Relaxed surfaces of Ag8ZnGa7O16 (R-3m)

Miller indices refer to the conventional cell with roughly a = 6.0 Å, c = 37.1 Å. A slab's termination, or an adsorbate's site, needn't be the most stable one. Unless it was free, the lattice is the bulk crystal's, which may come from another functional.

A (01-12) slab (16 Ag, 14 Ga, 32 O and 2 Zn atoms), relaxed in RPBE with the first 32 atoms held:
64
Lattice="6.1659 0 0 0 13.0705 0 0 0 23.2945" pbc="T T F"
O 0 5.572 9.795
O 3.083 5.565 9.792
O 0 12.133 9.802
O 3.083 12.105 9.857
Ag 0 1.088 10.375
Ag 3.083 1.065 10.395
Ga 1.541 4.354 10.375
Ga 4.624 4.354 10.375
Ag 0 7.642 10.354
Ag 3.083 7.62 10.374
Ga 1.541 10.889 10.375
Ga 4.624 10.889 10.375
O 3.083 9.645 10.947
O 0 9.673 10.892
O 0 3.142 10.957
O 3.083 3.135 10.954
O 1.595 11.403 12.338
O 4.571 11.403 12.338
O 1.541 4.845 12.363
O 4.625 4.845 12.363
Ag 1.563 0.348 12.927
Ag 4.603 0.348 12.927
Ga 0 3.627 12.943
Ga 3.083 3.627 12.943
Zn 0 10.162 12.943
Ga 3.083 10.162 12.943
Ag 1.563 6.905 12.96
Ag 4.603 6.905 12.96
O 1.541 2.408 13.524
O 4.625 2.408 13.524
O 1.595 8.921 13.549
O 4.571 8.921 13.549
O 1.541 6.252 7.216
O 4.625 6.252 7.216
O 1.482 12.833 7.185
O 4.684 12.833 7.185
Ag 1.508 1.791 7.711
Ag 4.658 1.791 7.711
Ag 1.507 8.354 7.725
Ag 4.659 8.354 7.725
Zn 3.083 11.761 7.79
Ga 0 5.249 7.868
Ga 3.083 5.25 7.865
Ga 0 11.795 7.87
O 1.541 3.877 8.288
O 4.625 3.877 8.288
O 1.493 10.416 8.26
O 4.673 10.416 8.26
O 0 4.078 15.02
O 3.083 4.104 15.039
O 3.083 10.652 15.058
Ga 1.542 2.723 15.449
Ga 4.624 2.723 15.449
O 0 10.591 15.39
Ga 1.531 9.266 15.472
Ga 4.635 9.266 15.472
Ag 0 6.136 15.566
Ag 3.083 6.204 15.634
Ag 3.083 12.707 15.605
Ag 0 12.683 15.745
O 0 1.732 16.115
O 3.083 1.728 16.108
O 0 8.158 16.052
O 3.083 8.289 16.167

A (01-12) slab (16 Ag, 14 Ga, 32 O and 2 Zn atoms), relaxed in RPBE with the first 32 atoms held:
64
Lattice="6.1659 0 0 0 13.0705 0 0 0 23.2945" pbc="T T F"
O 0 1.733 5.928
O 3.083 1.725 5.937
O 3.083 8.288 5.877
O 0 8.157 5.992
Ag 0 12.683 6.295
Ag 3.083 6.203 6.412
Ag 3.083 12.705 6.442
Ag 0 6.136 6.483
Ga 1.543 2.721 6.595
Ga 4.623 2.721 6.595
Ga 1.531 9.265 6.572
Ga 4.635 9.265 6.572
O 0 10.589 6.65
O 0 4.078 7.027
O 3.083 4.102 7.005
O 3.083 10.649 6.989
O 1.541 2.408 8.521
O 4.625 2.408 8.521
O 1.595 8.921 8.495
O 4.571 8.921 8.495
Ag 1.563 0.348 9.117
Ag 4.603 0.348 9.117
Ga 0 3.627 9.101
Ga 3.083 3.627 9.101
Ag 1.563 6.905 9.085
Ag 4.603 6.905 9.085
Zn 0 10.162 9.101
Ga 3.083 10.162 9.101
O 1.541 4.845 9.681
O 4.625 4.845 9.681
O 1.595 11.403 9.707
O 4.571 11.403 9.707
O 0 3.148 11.091
O 3.083 3.134 11.098
O 3.083 9.664 11.128
O 0 9.711 11.236
Ag 0 1.11 11.666
Ag 3.083 1.072 11.679
Ga 1.543 4.335 11.669
Ga 4.623 4.335 11.669
Ag 3.083 7.644 11.662
Ag 0 7.671 11.681
Ga 1.55 10.903 11.697
Ga 4.616 10.903 11.697
O 0 5.584 12.156
O 3.083 5.575 12.162
O 0 12.15 12.196
O 3.083 12.097 12.169
O 1.541 3.925 13.721
O 4.625 3.925 13.721
O 1.494 10.473 13.803
O 4.672 10.473 13.803
Ga 0 5.313 14.101
Ga 3.083 5.312 14.108
Ga 0 11.853 14.154
Ag 1.505 1.846 14.315
Ag 4.661 1.846 14.315
Ag 1.505 8.411 14.302
Ag 4.66 8.411 14.302
Zn 3.083 11.814 14.26
O 1.541 6.305 14.758
O 4.625 6.305 14.758
O 1.48 12.892 14.837
O 4.686 12.892 14.837

A (01-12) slab with O added as an adsorbate (16 Ag, 14 Ga, 33 O and 2 Zn atoms), relaxed in RPBE with the first 32 atoms held:
65
Lattice="6.1659 0 0 0 13.0705 0 0 0 23.2945" pbc="T T F"
O 0 1.733 5.928
O 3.083 1.725 5.937
O 3.083 8.288 5.877
O 0 8.157 5.992
Ag 0 12.683 6.295
Ag 3.083 6.203 6.412
Ag 3.083 12.705 6.442
Ag 0 6.136 6.483
Ga 1.543 2.721 6.595
Ga 4.623 2.721 6.595
Ga 1.531 9.265 6.572
Ga 4.635 9.265 6.572
O 0 10.589 6.65
O 0 4.078 7.027
O 3.083 4.102 7.005
O 3.083 10.649 6.989
O 1.541 2.408 8.521
O 4.625 2.408 8.521
O 1.595 8.921 8.495
O 4.571 8.921 8.495
Ag 1.563 0.348 9.117
Ag 4.603 0.348 9.117
Ga 0 3.627 9.101
Ga 3.083 3.627 9.101
Ag 1.563 6.905 9.085
Ag 4.603 6.905 9.085
Zn 0 10.162 9.101
Ga 3.083 10.162 9.101
O 1.541 4.845 9.681
O 4.625 4.845 9.681
O 1.595 11.403 9.707
O 4.571 11.403 9.707
O 0.007 3.134 11.092
O 3.081 3.129 11.095
O 3.075 9.662 11.126
O 0.003 9.714 11.237
Ag 0.019 1.098 11.713
Ag 3.083 1.07 11.685
Ga 1.544 4.335 11.659
Ga 4.626 4.324 11.667
Ag 3.08 7.637 11.667
Ag 0.001 7.666 11.69
Ga 1.544 10.907 11.685
Ga 4.61 10.879 11.662
O 0 5.575 12.166
O 3.086 5.565 12.172
O 3.083 12.089 12.179
O 0.014 12.135 12.273
O 1.543 3.923 13.725
O 4.633 3.891 13.695
O 4.641 10.339 13.776
O 1.501 10.525 13.824
Ga 0.004 5.291 14.109
Ga 3.074 5.293 14.114
Ag 4.665 1.821 14.225
Ga 6.04 11.617 14.186
Zn 3.114 11.712 14.22
Ag 4.635 8.296 14.339
Ag 1.521 8.416 14.347
Ag 1.64 1.904 14.457
O 4.649 12.874 14.717
O 4.621 6.218 14.823
O 1.539 6.295 14.764
O 1.928 13.039 15.378
O 0.767 12.414 15.822

A (01-12) slab with O added as an adsorbate (16 Ag, 14 Ga, 33 O and 2 Zn atoms), relaxed in RPBE with the first 32 atoms held:
65
Lattice="6.1659 0 0 0 13.0705 0 0 0 23.2945" pbc="T T F"
O 1.482 12.835 5.935
O 4.684 12.835 5.935
O 1.541 6.254 5.967
O 4.625 6.254 5.967
Ag 1.506 1.793 6.464
Ag 4.66 1.793 6.464
Ag 1.507 8.356 6.476
Ag 4.659 8.356 6.476
Zn 3.083 11.764 6.54
Ga 0 5.251 6.619
Ga 3.083 5.252 6.615
Ga 0 11.798 6.62
O 1.541 3.879 7.037
O 4.625 3.879 7.037
O 1.493 10.418 7.011
O 4.673 10.418 7.011
O 0 5.572 8.545
O 3.083 5.565 8.542
O 0 12.133 8.552
O 3.083 12.105 8.607
Ag 0 1.088 9.125
Ag 3.083 1.065 9.145
Ga 1.541 4.354 9.125
Ga 4.624 4.354 9.125
Ag 0 7.642 9.104
Ag 3.083 7.62 9.124
Ga 1.541 10.889 9.125
Ga 4.624 10.889 9.125
O 0 9.673 9.642
O 0 3.142 9.707
O 3.083 3.135 9.704
O 3.083 9.645 9.697
O 1.546 4.865 11.115
O 4.621 4.865 11.116
O 1.586 11.376 11.124
O 4.58 11.375 11.125
Zn 0 10.125 11.648
Ag 1.546 0.328 11.687
Ag 4.62 0.327 11.687
Ga 0 3.677 11.691
Ga 3.083 3.652 11.67
Ga 3.082 10.205 11.731
Ag 1.564 6.91 11.783
Ag 4.603 6.91 11.784
O 1.532 2.411 12.195
O 4.635 2.411 12.195
O 1.607 8.957 12.379
O 4.557 8.957 12.38
O 0.001 4.12 13.721
O 3.084 4.054 13.702
O 3.082 10.686 13.811
Ga 1.542 2.717 14.13
Ga 4.622 2.717 14.13
Ag 0.001 6.189 14.331
Ga 1.463 9.433 14.258
Ga 4.702 9.432 14.259
O 6.165 10.72 14.261
Ag 3.082 12.74 14.374
Ag 6.165 12.794 14.561
Ag 3.084 5.906 14.681
O 3.082 1.75 14.834
O 0 8.24 14.817
O 6.165 1.815 14.872
O 3.083 8.762 15.304
O 3.083 7.496 15.962

A (01-12) slab (16 Ag, 14 Ga, 32 O and 2 Zn atoms), relaxed in RPBE with the first 32 atoms held:
64
Lattice="6.1659 0 0 0 13.0705 0 0 0 23.2945" pbc="T T F"
O 1.482 12.835 5.935
O 4.684 12.835 5.935
O 1.541 6.254 5.967
O 4.625 6.254 5.967
Ag 1.506 1.793 6.464
Ag 4.66 1.793 6.464
Ag 1.507 8.356 6.476
Ag 4.659 8.356 6.476
Zn 3.083 11.764 6.54
Ga 0 5.251 6.619
Ga 3.083 5.252 6.615
Ga 0 11.798 6.62
O 1.541 3.879 7.037
O 4.625 3.879 7.037
O 1.493 10.418 7.011
O 4.673 10.418 7.011
O 0 5.572 8.545
O 3.083 5.565 8.542
O 0 12.133 8.552
O 3.083 12.105 8.607
Ag 0 1.088 9.125
Ag 3.083 1.065 9.145
Ga 1.541 4.354 9.125
Ga 4.624 4.354 9.125
Ag 0 7.642 9.104
Ag 3.083 7.62 9.124
Ga 1.541 10.889 9.125
Ga 4.624 10.889 9.125
O 0 9.673 9.642
O 0 3.142 9.707
O 3.083 3.135 9.704
O 3.083 9.645 9.697
O 1.541 4.852 11.117
O 4.625 4.852 11.117
O 1.586 11.38 11.127
O 4.579 11.38 11.126
Ag 1.556 0.325 11.68
Ag 4.609 0.325 11.68
Ga 0 3.65 11.688
Ga 3.083 3.659 11.695
Ag 1.557 6.906 11.726
Ag 4.608 6.906 11.726
Zn 0 10.142 11.69
Ga 3.083 10.189 11.74
O 1.543 2.405 12.188
O 4.622 2.405 12.188
O 1.591 8.941 12.302
O 4.575 8.941 12.302
O 0 4.05 13.733
O 3.083 4.083 13.748
O 3.083 10.636 13.826
Ga 1.542 2.685 14.13
Ga 4.624 2.686 14.13
Ga 1.526 9.243 14.237
Ga 4.639 9.243 14.237
O 0 10.558 14.219
Ag 6.165 6.103 14.299
Ag 3.084 12.687 14.347
Ag 3.082 6.184 14.37
Ag 0 12.651 14.499
O 0 1.703 14.8
O 3.083 1.708 14.802
O 6.165 8.116 14.795
O 3.082 8.268 14.919

A (01-12) slab with O2H added as an adsorbate (16 Ag, 14 Ga, 1 H, 34 O and 2 Zn atoms), relaxed in RPBE with the first 32 atoms held:
67
Lattice="6.1659 0 0 0 13.0705 0 0 0 23.2945" pbc="T T F"
O 0 1.733 5.928
O 3.083 1.725 5.937
O 3.083 8.288 5.877
O 0 8.157 5.992
Ag 0 12.683 6.295
Ag 3.083 6.203 6.412
Ag 3.083 12.705 6.442
Ag 0 6.136 6.483
Ga 1.543 2.721 6.595
Ga 4.623 2.721 6.595
Ga 1.531 9.265 6.572
Ga 4.635 9.265 6.572
O 0 10.589 6.65
O 0 4.078 7.027
O 3.083 4.102 7.005
O 3.083 10.649 6.989
O 1.541 2.408 8.521
O 4.625 2.408 8.521
O 1.595 8.921 8.495
O 4.571 8.921 8.495
Ag 1.563 0.348 9.117
Ag 4.603 0.348 9.117
Ga 0 3.627 9.101
Ga 3.083 3.627 9.101
Ag 1.563 6.905 9.085
Ag 4.603 6.905 9.085
Zn 0 10.162 9.101
Ga 3.083 10.162 9.101
O 1.541 4.845 9.681
O 4.625 4.845 9.681
O 1.595 11.403 9.707
O 4.571 11.403 9.707
O 0.005 3.136 11.085
O 3.079 3.121 11.09
O 3.071 9.663 11.124
O 0.022 9.712 11.231
Ag 0.01 1.102 11.691
Ag 3.078 1.061 11.697
Ga 1.543 4.337 11.654
Ga 4.623 4.313 11.672
Ag 3.078 7.634 11.669
Ag 0.011 7.662 11.689
Ga 1.552 10.915 11.665
Ga 4.608 10.857 11.679
O 3.087 5.564 12.168
O 6.161 5.571 12.164
O 3.073 12.082 12.242
O 0.014 12.137 12.256
O 1.546 3.928 13.701
O 4.626 3.866 13.696
O 4.664 10.326 13.713
O 1.478 10.479 13.931
Ga 3.077 5.273 14.11
Ga 6.162 5.273 14.106
Ga 6.097 11.631 14.14
Ag 4.656 1.745 14.279
Ag 4.637 8.289 14.304
Zn 3.147 11.667 14.29
Ag 1.555 1.921 14.377
Ag 1.503 8.375 14.389
O 4.617 6.214 14.812
O 1.535 6.264 14.777
O 4.762 12.727 14.981
O 1.498 12.942 15.018
H 5.583 0.186 16.415
O 1.239 12.769 16.518
O 0.216 0.592 16.894

A (01-12) slab with O2H added as an adsorbate (16 Ag, 14 Ga, 1 H, 34 O and 2 Zn atoms), relaxed in RPBE with the first 32 atoms held:
67
Lattice="6.1659 0 0 0 13.0705 0 0 0 23.2945" pbc="T T F"
O 1.482 12.835 5.935
O 4.684 12.835 5.935
O 1.541 6.254 5.967
O 4.625 6.254 5.967
Ag 1.506 1.793 6.464
Ag 4.66 1.793 6.464
Ag 1.507 8.356 6.476
Ag 4.659 8.356 6.476
Zn 3.083 11.764 6.54
Ga 0 5.251 6.619
Ga 3.083 5.252 6.615
Ga 0 11.798 6.62
O 1.541 3.879 7.037
O 4.625 3.879 7.037
O 1.493 10.418 7.011
O 4.673 10.418 7.011
O 0 5.572 8.545
O 3.083 5.565 8.542
O 0 12.133 8.552
O 3.083 12.105 8.607
Ag 0 1.088 9.125
Ag 3.083 1.065 9.145
Ga 1.541 4.354 9.125
Ga 4.624 4.354 9.125
Ag 0 7.642 9.104
Ag 3.083 7.62 9.124
Ga 1.541 10.889 9.125
Ga 4.624 10.889 9.125
O 0 9.673 9.642
O 0 3.142 9.707
O 3.083 3.135 9.704
O 3.083 9.645 9.697
O 1.536 4.846 11.114
O 4.634 4.853 11.115
O 1.583 11.382 11.122
O 4.579 11.401 11.127
Ag 1.552 0.322 11.678
Ag 4.61 0.352 11.72
Ga 6.159 3.637 11.678
Ga 3.093 3.671 11.67
Ag 1.555 6.907 11.725
Ag 4.613 6.912 11.728
Zn 6.162 10.142 11.685
Ga 3.084 10.207 11.745
O 1.533 2.402 12.195
O 4.628 2.44 12.285
O 1.595 8.942 12.306
O 4.569 8.946 12.306
O 3.056 4.181 13.696
O 0.047 4.038 13.755
O 3.081 10.668 13.806
Ga 1.598 2.804 14.087
Ga 4.548 2.909 14.245
Ga 1.525 9.251 14.234
Ga 4.634 9.251 14.237
O 6.162 10.544 14.196
Ag 0.019 6.108 14.338
Ag 3.06 12.731 14.311
Ag 3.071 6.261 14.387
Ag 6.164 12.596 14.515
O 3.041 1.764 14.784
O 6.162 8.125 14.802
O 0.027 1.678 14.898
O 3.08 8.325 14.962
H 6.125 1.882 15.871
O 4.63 3.711 16.231
O 5.406 3.064 17.054
